Relaxed structures from a DFT study of Al(C2H5)F adsorbed on Al/Rh-terminated RhAl(110)

They can include metastable forms and reference structures, such as a clean host or a free molecule. Learned potentials proposed many of the starting structures, and made any amorphous part.

A slab (Al33C2FH5Rh32), relaxed in rev-vdW-DF2 with the first 32 atoms held:
73
Lattice="10.3569 0 0 -3.4523 9.7646 0 0 0 25" pbc="T T F"
Rh 0.863 1.221 6
Al 3.452 1.221 6
Rh 6.042 1.221 6
Al 8.631 1.221 6
Al 0 3.662 6
Rh 2.589 3.662 6
Al 5.178 3.662 6
Rh 7.768 3.662 6
Rh -0.863 6.103 6
Al 1.726 6.103 6
Rh 4.315 6.103 6
Al 6.905 6.103 6
Al -1.726 8.544 6
Rh 0.863 8.544 6
Al 3.452 8.544 6
Rh 6.042 8.544 6
Al 0 0 8.114
Rh 2.589 0 8.114
Al 5.178 0 8.114
Rh 7.768 0 8.114
Rh -0.863 2.441 8.114
Al 1.726 2.441 8.114
Rh 4.315 2.441 8.114
Al 6.905 2.441 8.114
Al -1.726 4.882 8.114
Rh 0.863 4.882 8.114
Al 3.452 4.882 8.114
Rh 6.042 4.882 8.114
Rh -2.589 7.324 8.114
Al 0 7.324 8.114
Rh 2.589 7.324 8.114
Al 5.179 7.324 8.114
Rh 0.863 1.224 10.18
Al 3.453 1.217 10.234
Rh 6.05 1.222 10.204
Al 0.001 3.666 10.245
Rh 2.58 3.667 10.182
Al 5.178 3.662 10.246
Rh 7.769 3.653 10.204
Rh -0.857 6.098 10.188
Rh 4.307 6.11 10.181
Al 6.908 6.103 10.234
Al -1.722 8.541 10.242
Rh 0.869 8.54 10.188
Al 3.448 8.541 10.244
Rh 6.038 8.543 10.179
Al 8.626 1.224 10.264
Al 1.726 6.103 10.254
Rh 4.283 2.44 12.23
Rh 6.032 4.913 12.23
Rh -2.582 7.311 12.24
Rh -0.849 9.762 12.24
Rh 7.791 0.015 12.296
Rh 9.487 2.412 12.298
Rh 0.855 4.869 12.26
Rh 2.599 7.335 12.26
Al 3.45 4.884 12.412
Al 0.002 7.322 12.43
Al -3.42 9.742 12.384
Al 5.203 0.012 12.457
Al 1.697 2.425 12.466
Al 8.628 4.854 12.457
Al 5.183 7.356 12.465
Al 6.818 2.502 12.636
Al 8.535 1.281 14.38
F 7.05 2.339 14.54
H 0.927 0.281 15.603
H 6.743 8.65 15.636
C -3.384 9.605 16.137
C 9.215 0.783 16.154
H 8.376 0.33 16.712
H 9.46 1.72 16.686
H -3.038 9.36 17.154

A slab (Al33C2FH5Rh32), relaxed in rev-vdW-DF2 with the first 32 atoms held:
73
Lattice="10.3569 0 0 -3.4523 9.7646 0 0 0 25" pbc="T T F"
Rh 0.863 1.221 6
Al 3.452 1.221 6
Rh 6.042 1.221 6
Al 8.631 1.221 6
Al 0 3.662 6
Rh 2.589 3.662 6
Al 5.178 3.662 6
Rh 7.768 3.662 6
Rh -0.863 6.103 6
Al 1.726 6.103 6
Rh 4.315 6.103 6
Al 6.905 6.103 6
Al -1.726 8.544 6
Rh 0.863 8.544 6
Al 3.452 8.544 6
Rh 6.042 8.544 6
Al 0 0 8.114
Rh 2.589 0 8.114
Al 5.178 0 8.114
Rh 7.768 0 8.114
Rh -0.863 2.441 8.114
Al 1.726 2.441 8.114
Rh 4.315 2.441 8.114
Al 6.905 2.441 8.114
Al -1.726 4.882 8.114
Rh 0.863 4.882 8.114
Al 3.452 4.882 8.114
Rh 6.042 4.882 8.114
Rh -2.589 7.324 8.114
Al 0 7.324 8.114
Rh 2.589 7.324 8.114
Al 5.179 7.324 8.114
Rh 0.857 1.226 10.188
Al 3.449 1.22 10.235
Rh 6.049 1.214 10.182
Al -0.001 3.657 10.244
Rh 2.588 3.67 10.204
Al 5.179 3.661 10.246
Rh 7.777 3.657 10.182
Rh -0.862 6.099 10.18
Rh 4.308 6.1 10.203
Al 6.905 6.107 10.235
Al -1.73 8.547 10.242
Rh 0.866 8.545 10.179
Al 3.457 8.547 10.242
Rh 6.035 8.548 10.187
Al 8.631 1.221 10.255
Al 1.73 6.099 10.263
Rh 2.581 0.012 12.241
Rh 4.325 2.41 12.229
Rh 6.076 4.884 12.229
Rh 7.754 7.328 12.241
Rh -0.856 2.455 12.26
Rh 0.869 4.911 12.298
Rh 2.567 7.31 12.289
Rh 4.304 9.753 12.26
Al 10.354 0.002 12.432
Al 6.907 2.439 12.411
Al -0.033 7.347 12.392
Al 1.728 2.469 12.457
Al -1.696 4.902 12.469
Al 5.155 7.313 12.456
Al 1.719 9.731 12.468
Al 3.538 4.823 12.631
Al 1.807 6.035 14.375
F 3.31 4.991 14.529
H 0.275 7.137 16.077
C 1.256 6.638 16.159
H 2.455 8.48 16.182
H 1.096 5.749 16.795
C 2.291 7.581 16.797
H 3.269 7.089 16.917
H 1.972 7.922 17.794

A slab (Al33C2FH5Rh32), relaxed in rev-vdW-DF2 with the first 32 atoms held:
73
Lattice="10.3569 0 0 -3.4523 9.7646 0 0 0 25" pbc="T T F"
Rh 0.863 1.221 6
Al 3.452 1.221 6
Rh 6.042 1.221 6
Al 8.631 1.221 6
Al 0 3.662 6
Rh 2.589 3.662 6
Al 5.178 3.662 6
Rh 7.768 3.662 6
Rh -0.863 6.103 6
Al 1.726 6.103 6
Rh 4.315 6.103 6
Al 6.905 6.103 6
Al -1.726 8.544 6
Rh 0.863 8.544 6
Al 3.452 8.544 6
Rh 6.042 8.544 6
Al 0 0 8.114
Rh 2.589 0 8.114
Al 5.178 0 8.114
Rh 7.768 0 8.114
Rh -0.863 2.441 8.114
Al 1.726 2.441 8.114
Rh 4.315 2.441 8.114
Al 6.905 2.441 8.114
Al -1.726 4.882 8.114
Rh 0.863 4.882 8.114
Al 3.452 4.882 8.114
Rh 6.042 4.882 8.114
Rh -2.589 7.324 8.114
Al 0 7.324 8.114
Rh 2.589 7.324 8.114
Al 5.179 7.324 8.114
Rh 0.857 1.224 10.188
Al 3.448 1.224 10.242
Rh 6.045 1.222 10.179
Al 8.635 1.223 10.244
Rh 2.583 3.667 10.188
Al 5.175 3.661 10.234
Rh 7.776 3.655 10.181
Rh -0.854 6.098 10.181
Al 1.726 6.098 10.244
Rh 4.314 6.112 10.204
Al 6.905 6.103 10.246
Al -1.727 8.547 10.234
Rh 0.863 8.541 10.18
Rh 6.033 8.542 10.204
Al 0 3.662 10.254
Al 3.457 8.541 10.264
Rh 2.575 0.002 12.24
Rh 4.309 2.454 12.24
Rh 6.051 4.851 12.23
Rh -2.556 7.325 12.23
Rh 9.484 2.43 12.26
Rh 0.871 4.895 12.26
Rh 2.596 7.352 12.297
Rh 4.291 9.75 12.296
Al 5.146 0.023 12.385
Al 1.724 2.442 12.43
Al -1.724 4.881 12.412
Al 6.9 2.409 12.466
Al 3.455 4.91 12.457
Al 0.029 7.339 12.466
Al 6.88 9.753 12.457
Al 5.265 7.262 12.636
Al 3.548 8.482 14.38
F 5.033 7.425 14.539
H 5.338 1.109 15.641
H 0.797 9.478 15.605
C 5.108 0.153 16.14
C 2.865 8.974 16.154
H 2.62 8.036 16.683
H 3.704 9.425 16.715
H 4.762 0.396 17.158

A slab (Al33C2FH5Rh32), relaxed in rev-vdW-DF2 with the first 32 atoms held:
73
Lattice="10.3569 0 0 -3.4523 9.7646 0 0 0 25" pbc="T T F"
Rh 0.863 1.221 6
Al 3.452 1.221 6
Rh 6.042 1.221 6
Al 8.631 1.221 6
Al 0 3.662 6
Rh 2.589 3.662 6
Al 5.178 3.662 6
Rh 7.768 3.662 6
Rh -0.863 6.103 6
Al 1.726 6.103 6
Rh 4.315 6.103 6
Al 6.905 6.103 6
Al -1.726 8.544 6
Rh 0.863 8.544 6
Al 3.452 8.544 6
Rh 6.042 8.544 6
Al 0 0 8.114
Rh 2.589 0 8.114
Al 5.178 0 8.114
Rh 7.768 0 8.114
Rh -0.863 2.441 8.114
Al 1.726 2.441 8.114
Rh 4.315 2.441 8.114
Al 6.905 2.441 8.114
Al -1.726 4.882 8.114
Rh 0.863 4.882 8.114
Al 3.452 4.882 8.114
Rh 6.042 4.882 8.114
Rh -2.589 7.324 8.114
Al 0 7.324 8.114
Rh 2.589 7.324 8.114
Al 5.179 7.324 8.114
Rh 0.862 1.229 10.204
Al 3.453 1.22 10.246
Rh 6.05 1.216 10.182
Al 8.629 1.215 10.244
Rh 2.582 3.659 10.203
Al 5.179 3.666 10.235
Rh 7.769 3.658 10.18
Rh -0.861 6.104 10.179
Al 1.731 6.106 10.242
Rh 4.309 6.107 10.187
Al 6.9 6.106 10.242
Al -1.73 8.543 10.235
Rh 0.87 8.537 10.182
Rh 6.035 8.549 10.188
Al 0.004 3.658 10.262
Al 3.452 8.544 10.255
Rh 4.349 2.443 12.23
Rh 6.028 4.887 12.241
Rh 7.759 7.335 12.241
Rh -0.854 9.734 12.23
Rh 7.774 0.014 12.26
Rh -0.857 2.469 12.297
Rh 0.841 4.868 12.289
Rh 2.578 7.312 12.26
Al 8.598 4.906 12.391
Al 5.176 7.325 12.432
Al 1.728 9.763 12.411
Al 0.002 0.028 12.457
Al 6.935 2.461 12.469
Al 3.429 4.872 12.456
Al -0.008 7.29 12.468
Al 1.812 2.382 12.633
Al 0.078 3.592 14.374
F 1.581 2.552 14.531
H -1.505 4.626 16.071
H 0.581 6.111 16.136
C -0.493 4.193 16.154
H -0.59 3.307 16.805
C 0.482 5.213 16.767
H 1.491 4.79 16.887
H 0.148 5.549 17.761

A slab (Al33C2FH5Rh32), relaxed in rev-vdW-DF2 with the first 32 atoms held:
73
Lattice="10.3569 0 0 -3.4523 9.7646 0 0 0 25" pbc="T T F"
Rh 0.863 1.221 6
Al 3.452 1.221 6
Rh 6.042 1.221 6
Al 8.631 1.221 6
Al 0 3.662 6
Rh 2.589 3.662 6
Al 5.178 3.662 6
Rh 7.768 3.662 6
Rh -0.863 6.103 6
Al 1.726 6.103 6
Rh 4.315 6.103 6
Al 6.905 6.103 6
Al -1.726 8.544 6
Rh 0.863 8.544 6
Al 3.452 8.544 6
Rh 6.042 8.544 6
Al 0 0 8.114
Rh 2.589 0 8.114
Al 5.178 0 8.114
Rh 7.768 0 8.114
Rh -0.863 2.441 8.114
Al 1.726 2.441 8.114
Rh 4.315 2.441 8.114
Al 6.905 2.441 8.114
Al -1.726 4.882 8.114
Rh 0.863 4.882 8.114
Al 3.452 4.882 8.114
Rh 6.042 4.882 8.114
Rh -2.589 7.324 8.114
Al 0 7.324 8.114
Rh 2.589 7.324 8.114
Al 5.179 7.324 8.114
Rh 0.867 1.221 10.18
Al 3.457 1.224 10.244
Rh 6.035 1.225 10.188
Al 8.627 1.224 10.242
Al -0.004 3.66 10.235
Rh 2.597 3.655 10.182
Rh 7.761 3.667 10.188
Rh -0.863 6.111 10.203
Al 1.727 6.102 10.246
Rh 4.324 6.098 10.182
Al 6.904 6.098 10.242
Rh 0.855 8.542 10.204
Al 3.452 8.548 10.235
Rh 6.042 8.541 10.179
Al 5.178 3.662 10.255
Al -1.721 8.541 10.263
Rh 7.754 0.004 12.241
Rh 9.485 2.453 12.241
Rh 0.873 4.85 12.23
Rh 2.622 7.325 12.229
Rh 4.305 2.43 12.26
Rh 6.049 4.897 12.26
Rh -2.583 7.35 12.29
Rh -0.887 9.75 12.297
Al 10.324 0.023 12.391
Al 6.902 2.443 12.432
Al 3.455 4.881 12.411
Al 1.718 2.406 12.469
Al -1.724 4.908 12.457
Al 5.208 7.342 12.468
Al 1.701 9.753 12.457
Al 0.084 7.263 12.632
Al -1.632 8.494 14.375
F -0.15 7.423 14.529
H -3.163 9.598 16.078
H 6.614 7.105 16.197
C -2.377 8.827 16.16
C 7.418 7.549 16.806
H -1.583 9.264 16.791
H -2.162 6.778 16.926
H 6.998 7.747 17.804
